Relaxed structures: P-3m1 SnSe2(0001) on P-3c1 Mg4Nb2O9(0001)

7 cells of SnSe2(0001) on 4 of Mg4Nb2O9(0001), with [41-50] along [11-20]; the film is strained by +1.3% and +1.3% in the plane and −1.1% along its normal. The learned potential PET-MAD placed the film on the substrate, for up to three pairs of terminations. DFT then relaxed up to 6 Å on each side of the interface, with the rest of the substrate held and the rest of the film rigid, and the same atoms of each slab alone.

The interface (48 Mg, 24 Nb, 108 O, 56 Se and 28 Sn atoms), relaxed in r2SCAN+rVV10:
264
Lattice="10.2757 0 0 -5.1378 8.899 0 0 0 57.6" pbc="T T F"
Mg -0.002 2.964 7.006
Mg 5.136 2.964 7.006
Mg -2.571 7.414 7.006
Mg 2.567 7.414 7.006
O 1.679 0.129 7.354
O 6.816 0.129 7.354
O 4.184 1.386 7.352
O 9.321 1.386 7.352
O 1.841 2.925 7.355
O 6.979 2.925 7.355
O -0.89 4.578 7.354
O 4.247 4.578 7.354
O 1.615 5.835 7.352
O 6.753 5.835 7.352
O -0.728 7.375 7.355
O 4.41 7.375 7.355
Nb 2.567 4.447 8.169
Nb 7.705 4.447 8.169
Nb -0.002 8.896 8.169
Nb 5.136 8.896 8.169
Mg 2.568 1.481 8.74
Mg 7.705 1.481 8.74
Mg -0.001 5.93 8.74
Mg 5.137 5.93 8.74
O 0.744 1.305 9.667
O 5.882 1.305 9.667
O -1.814 3.15 9.671
O 3.324 3.15 9.671
O 1.064 4.442 9.669
O 6.201 4.442 9.669
O -1.825 5.754 9.667
O 3.313 5.754 9.667
O -4.383 7.6 9.671
O 0.755 7.6 9.671
O -1.505 8.891 9.669
O 3.633 8.891 9.669
Mg -0.001 2.966 10.534
Mg 5.137 2.966 10.534
Mg -2.57 7.416 10.534
Mg 2.568 7.416 10.534
Nb 0 0 11.177
Nb 5.138 0 11.177
Nb -2.569 4.449 11.177
Nb 2.569 4.449 11.177
O -0.747 1.55 11.989
O 4.391 1.55 11.989
O 1.6 3.028 11.989
O 6.738 3.028 11.989
O -0.853 4.321 11.989
O 4.285 4.321 11.989
O -3.316 5.999 11.989
O 1.822 5.999 11.989
O -0.969 7.477 11.989
O 4.169 7.477 11.989
O -3.422 8.771 11.989
O 1.716 8.771 11.989
Mg 2.569 1.483 12.938
Mg 7.707 1.483 12.938
Mg 0 5.933 12.938
Mg 5.138 5.933 12.938
Mg 0 2.966 13.394
Mg 5.138 2.966 13.394
Mg -2.569 7.416 13.394
Mg 2.569 7.416 13.394
O 3.422 0.128 14.342
O 8.56 0.128 14.342
O 0.969 1.422 14.342
O 6.107 1.422 14.342
O 3.316 2.9 14.342
O 8.454 2.9 14.342
O 0.853 4.578 14.342
O 5.991 4.578 14.342
O -1.6 5.871 14.342
O 3.538 5.871 14.342
O 0.747 7.349 14.342
O 5.885 7.349 14.342
Nb 0 0 15.142
Nb 5.138 0 15.142
Nb -2.569 4.449 15.142
Nb 2.569 4.449 15.142
Mg 2.569 1.483 15.833
Mg 7.707 1.483 15.833
Mg 0 5.933 15.833
Mg 5.138 5.933 15.833
O 1.491 0 16.65
O 6.629 0 16.65
O -0.746 1.291 16.65
O 4.392 1.291 16.65
O 1.823 3.158 16.65
O 6.961 3.158 16.65
O -1.078 4.449 16.65
O 4.06 4.449 16.65
O -3.314 5.741 16.65
O 1.823 5.741 16.65
O -0.746 7.608 16.65
O 4.392 7.608 16.65
Mg 0 2.966 17.468
Mg 5.138 2.966 17.468
Mg -2.569 7.416 17.468
Mg 2.569 7.416 17.468
Nb 0 0 18.159
Nb 5.138 0 18.159
Nb -2.569 4.449 18.159
Nb 2.569 4.449 18.159
O 0.747 1.55 18.959
O 5.885 1.55 18.959
O -1.6 3.028 18.959
O 3.538 3.028 18.959
O 0.853 4.321 18.959
O 5.991 4.321 18.959
O -1.822 5.999 18.959
O 3.316 5.999 18.959
O -4.169 7.477 18.959
O 0.969 7.477 18.959
O -1.716 8.771 18.959
O 3.422 8.771 18.959
Mg 2.569 1.483 19.907
Mg 7.707 1.483 19.907
Mg 0 5.933 19.907
Mg 5.138 5.933 19.907
Mg 0 2.966 20.363
Mg 5.138 2.966 20.363
Mg -2.569 7.416 20.363
Mg 2.569 7.416 20.363
O 1.716 0.128 21.312
O 6.853 0.128 21.312
O 4.169 1.422 21.312
O 9.307 1.422 21.312
O 1.822 2.9 21.312
O 6.96 2.9 21.312
O -0.853 4.578 21.312
O 4.285 4.578 21.312
O 1.6 5.871 21.312
O 6.738 5.871 21.312
O -0.747 7.349 21.312
O 4.391 7.349 21.312
Nb 0.003 0 22.12
Nb 2.569 4.45 22.125
Nb -2.57 4.453 22.12
Nb -0.002 8.896 22.12
Mg 2.567 1.49 22.777
Mg 7.707 1.483 22.77
Mg 0.007 5.931 22.777
Mg 5.133 5.927 22.777
O 3.634 0.008 23.615
O 8.761 0.001 23.645
O 0.746 1.303 23.629
O 5.897 1.311 23.645
O 3.324 3.149 23.635
O 8.463 3.137 23.645
O 1.066 4.447 23.636
O 6.206 4.445 23.629
O -1.81 5.749 23.614
O 3.318 5.753 23.635
O 0.755 7.601 23.63
O 5.884 7.593 23.614
Mg -2.569 7.416 24.547
Mg 0.009 2.962 24.596
Mg 5.137 2.976 24.595
Mg 2.561 7.409 24.596
Nb 5.129 0.014 25.119
Nb 2.569 4.448 25.132
Nb -2.551 4.451 25.118
Nb 5.13 8.884 25.118
O -3.286 5.976 25.901
O -0.963 7.515 25.902
O -3.458 8.758 25.901
O -0.716 1.499 25.978
O 4.384 1.517 25.955
O 1.627 3.056 25.959
O 6.766 3.082 25.978
O -0.877 4.345 25.956
O 4.247 4.329 25.958
O 1.836 5.961 25.959
O 4.203 7.486 25.954
O 1.657 8.768 25.979
Mg 7.705 1.484 26.3
Mg 2.545 1.463 26.379
Mg 5.168 5.919 26.378
Mg -0.003 5.965 26.378
Se 5.551 1.89 29.038
Se -1.09 3.142 29.039
Se 2.59 4.431 29.05
Se 3.315 8.264 29.039
Se 1.889 0.663 29.06
Se 6.206 5.71 29.059
Se -0.324 6.925 29.062
Sn 4.077 0.242 30.609
Sn 7.73 1.464 30.636
Sn 1.128 2.753 30.615
Sn 4.776 4.005 30.612
Sn -1.779 5.239 30.611
Sn 1.871 6.537 30.614
Sn 5.479 7.811 30.611
Se -2.542 7.397 32.101
Se -0.316 1.033 32.176
Se 3.338 2.321 32.19
Se 6.987 3.608 32.174
Se 0.394 4.842 32.191
Se 4.049 6.13 32.191
Se 1.105 8.646 32.175
Se 1.852 0.612 35.187
Se 5.521 1.883 35.187
Se -1.084 3.155 35.187
Se 2.586 4.426 35.187
Se 6.255 5.697 35.187
Se -0.35 6.969 35.187
Se 3.32 8.24 35.187
Sn 4.053 0.188 36.746
Sn 7.723 1.46 36.746
Sn 1.118 2.731 36.746
Sn 4.787 4.002 36.746
Sn -1.818 5.274 36.746
Sn 1.852 6.545 36.746
Sn 5.522 7.816 36.746
Se -0.35 1.036 38.305
Se 3.32 2.307 38.305
Se 6.989 3.579 38.305
Se 0.384 4.85 38.305
Se 4.053 6.121 38.305
Se -2.552 7.392 38.305
Se 1.118 8.664 38.305
Se 1.852 0.612 41.342
Se 5.521 1.883 41.342
Se -1.084 3.155 41.342
Se 2.586 4.426 41.342
Se 6.255 5.697 41.342
Se -0.35 6.969 41.342
Se 3.32 8.24 41.342
Sn 4.053 0.188 42.901
Sn 7.723 1.46 42.901
Sn 1.118 2.731 42.901
Sn 4.787 4.002 42.901
Sn -1.818 5.274 42.901
Sn 1.852 6.545 42.901
Sn 5.522 7.816 42.901
Se -0.35 1.036 44.46
Se 3.32 2.307 44.46
Se 6.989 3.579 44.46
Se 0.384 4.85 44.46
Se 4.053 6.121 44.46
Se -2.552 7.392 44.46
Se 1.118 8.664 44.46
Se 1.848 0.621 47.461
Se 5.518 1.893 47.461
Se -1.088 3.164 47.461
Se 2.582 4.435 47.461
Se 6.252 5.707 47.461
Se -0.354 6.978 47.461
Se 3.316 8.249 47.461
Sn 4.047 0.201 49.019
Sn 7.717 1.472 49.019
Sn 1.111 2.743 49.019
Sn 4.781 4.014 49.019
Sn -1.825 5.286 49.019
Sn 1.845 6.557 49.019
Sn 5.515 7.828 49.019
Se -0.36 1.046 50.571
Se 3.31 2.317 50.571
Se 6.979 3.589 50.571
Se 0.374 4.86 50.571
Se 4.043 6.131 50.571
Se -2.562 7.403 50.571
Se 1.108 8.674 50.571

The strained slab of P-3m1 SnSe2(0001) alone (56 Se and 28 Sn atoms), relaxed in r2SCAN+rVV10:
84
Lattice="10.2757 0 0 -5.1378 8.899 0 0 0 34.56" pbc="T T F"
Se 1.863 0.617 6.534
Se 5.534 1.889 6.534
Se -1.072 3.16 6.534
Se 2.598 4.431 6.534
Se 6.267 5.703 6.534
Se -0.338 6.974 6.534
Se 3.331 8.245 6.534
Sn 4.069 0.191 8.086
Sn 7.739 1.463 8.086
Sn 1.133 2.734 8.086
Sn 4.803 4.005 8.086
Sn -1.803 5.277 8.086
Sn 1.867 6.548 8.086
Sn 5.537 7.819 8.086
Se -0.336 1.036 9.643
Se 3.334 2.307 9.643
Se 7.004 3.578 9.643
Se 0.398 4.85 9.643
Se 4.068 6.121 9.643
Se -2.538 7.392 9.643
Se 1.132 8.663 9.643
Se 1.86 0.604 12.643
Se 5.53 1.875 12.643
Se -1.076 3.146 12.643
Se 2.594 4.418 12.643
Se 6.264 5.689 12.643
Se -0.342 6.96 12.643
Se 3.328 8.231 12.643
Sn 4.062 0.18 14.202
Sn 7.732 1.451 14.202
Sn 1.126 2.723 14.202
Sn 4.796 3.994 14.202
Sn -1.81 5.265 14.202
Sn 1.86 6.536 14.202
Sn 5.53 7.808 14.202
Se -0.342 1.028 15.761
Se 3.328 2.299 15.761
Se 6.998 3.57 15.761
Se 0.392 4.841 15.761
Se 4.062 6.113 15.761
Se -2.544 7.384 15.761
Se 1.126 8.655 15.761
Se 1.86 0.604 18.798
Se 5.53 1.875 18.798
Se -1.076 3.146 18.798
Se 2.594 4.418 18.798
Se 6.264 5.689 18.798
Se -0.342 6.96 18.798
Se 3.328 8.231 18.798
Sn 4.062 0.18 20.356
Sn 7.732 1.451 20.356
Sn 1.126 2.723 20.356
Sn 4.796 3.994 20.356
Sn -1.81 5.265 20.356
Sn 1.86 6.536 20.356
Sn 5.53 7.808 20.356
Se -0.342 1.028 21.915
Se 3.328 2.299 21.915
Se 6.998 3.57 21.915
Se 0.392 4.841 21.915
Se 4.062 6.113 21.915
Se -2.544 7.384 21.915
Se 1.126 8.655 21.915
Se 1.856 0.613 24.917
Se 5.526 1.884 24.917
Se -1.08 3.156 24.917
Se 2.59 4.427 24.917
Se 6.26 5.698 24.917
Se -0.346 6.969 24.917
Se 3.324 8.241 24.917
Sn 4.056 0.192 26.474
Sn 7.725 1.463 26.474
Sn 1.12 2.735 26.474
Sn 4.79 4.006 26.474
Sn -1.816 5.277 26.474
Sn 1.854 6.548 26.474
Sn 5.523 7.82 26.474
Se -0.352 1.038 28.026
Se 3.318 2.309 28.026
Se 6.988 3.58 28.026
Se 0.382 4.852 28.026
Se 4.052 6.123 28.026
Se -2.554 7.394 28.026
Se 1.116 8.665 28.026
